Relaxed surfaces of BrCl2K3 (Immm)

Miller indices refer to the conventional cell with roughly a = 4.5 Å, b = 13.5 Å, c = 6.4 Å. A slab's termination, or an adsorbate's site, needn't be the most stable one. Unless it was free, the lattice is the bulk crystal's, which may come from another functional.

A (001) slab (5 Br, 10 Cl and 15 K atoms), relaxed in r2SCAN+rVV10:
30
Lattice="4.476 0 0 0 13.4482 0 0 0 28.2604" pbc="T T F"
Br 0 0 7.672
K 2.238 2.353 7.841
Cl 0 4.519 7.832
K 2.238 6.724 7.761
Cl 0 8.929 7.832
K 2.238 11.096 7.841
K 0 0 10.918
Br 2.238 6.724 10.947
Cl 2.238 2.216 10.961
K 0 4.387 10.966
K 0 9.062 10.966
Cl 2.238 11.232 10.961
Br 0 0 14.13
K 2.238 2.339 14.13
Cl 0 4.503 14.13
K 2.238 6.724 14.13
Cl 0 8.945 14.13
K 2.238 11.109 14.13
K 0 0 17.343
Cl 2.238 2.216 17.299
K 0 4.387 17.294
Br 2.238 6.724 17.313
K 0 9.062 17.294
Cl 2.238 11.232 17.299
K 2.238 2.353 20.419
Cl 0 4.519 20.428
Cl 0 8.929 20.428
K 2.238 11.096 20.419
K 2.238 6.724 20.5
Br 0 0 20.588

A (130) slab (5 Br, 10 Cl and 15 K atoms), relaxed in r2SCAN+rVV10:
30
Lattice="6.3502 0 0 -3.1751 9.5022 0 0 0 28.3791" pbc="T T F"
K 0 3.084 7.801
Br 0 6.336 7.767
K 3.175 0.074 7.925
Cl 3.175 3.164 7.899
K 3.175 6.309 7.916
Cl 3.175 9.478 7.876
Cl 3.175 0.005 11.028
Br 0 3.171 11.024
K 3.175 3.153 11.032
Cl 3.175 6.313 11.014
K 3.175 9.43 10.956
K 0 6.408 11.056
K 3.175 6.257 14.115
Br 0 0 14.19
K 3.175 0 14.19
Cl 3.175 3.15 14.196
Cl 0 6.352 14.183
K 0 3.245 14.264
K 3.175 3.095 17.323
K 0 6.35 17.347
K 0 0.072 17.423
Cl 0 3.189 17.365
Br 3.175 6.331 17.355
Cl 0 9.497 17.352
Cl 0 0.024 20.504
K 0 3.194 20.463
Cl 0 6.339 20.48
K 0 9.429 20.454
Br 3.175 3.166 20.612
K 3.175 6.418 20.578

A (010) slab (4 Br, 8 Cl and 12 K atoms), relaxed in r2SCAN+rVV10:
24
Lattice="6.3502 0 0 0 8.952 0 0 0 29.0082" pbc="T T F"
Br 3.175 2.238 7.745
K 0 2.238 7.906
Cl 0 0.076 10.05
Cl 0 4.4 10.05
K 3.175 0.086 10.122
K 3.175 4.39 10.122
K 0 6.714 12.071
K 0 2.238 12.238
Cl 3.175 6.714 12.183
Cl 3.175 2.238 12.334
Br 0 4.547 14.504
K 3.175 4.527 14.504
Br 0 8.881 14.504
K 3.175 8.901 14.504
Cl 3.175 2.238 16.674
K 0 2.238 16.77
Cl 3.175 6.714 16.825
K 0 6.714 16.937
K 3.175 0.086 18.886
K 3.175 4.39 18.886
Cl 0 0.076 18.958
Cl 0 4.4 18.958
K 0 2.238 21.102
Br 3.175 2.238 21.264

A (110) slab (4 Br, 8 Cl and 12 K atoms), relaxed in r2SCAN+rVV10 with the first 12 atoms held:
24
Lattice="6.3502 0 0 -3.1751 7.0868 0 0 0 31.1656" pbc="T T F"
K 0 5.673 12.027
Br 3.175 5.673 12.027
K 3.175 2.739 13.409
Cl 0 2.86 13.449
K 0 0.107 14.892
Cl 0 7.073 14.852
K 0 4.26 16.274
Br 3.175 4.26 16.274
K 3.175 1.326 17.656
Cl 0 1.446 17.696
Cl 0 5.66 19.099
K 3.175 5.78 19.139
Br 3.175 7.048 7.683
K 0 6.927 7.885
K 3.175 4.214 9.181
Cl 0 4.271 9.274
Cl 3.175 1.418 10.547
K 0 1.504 10.57
Br 3.175 2.847 20.58
K 0 2.853 20.59
Cl 0 0.02 21.9
K 0 6.986 21.864
Cl 0 4.365 23.331
K 3.175 4.471 23.349
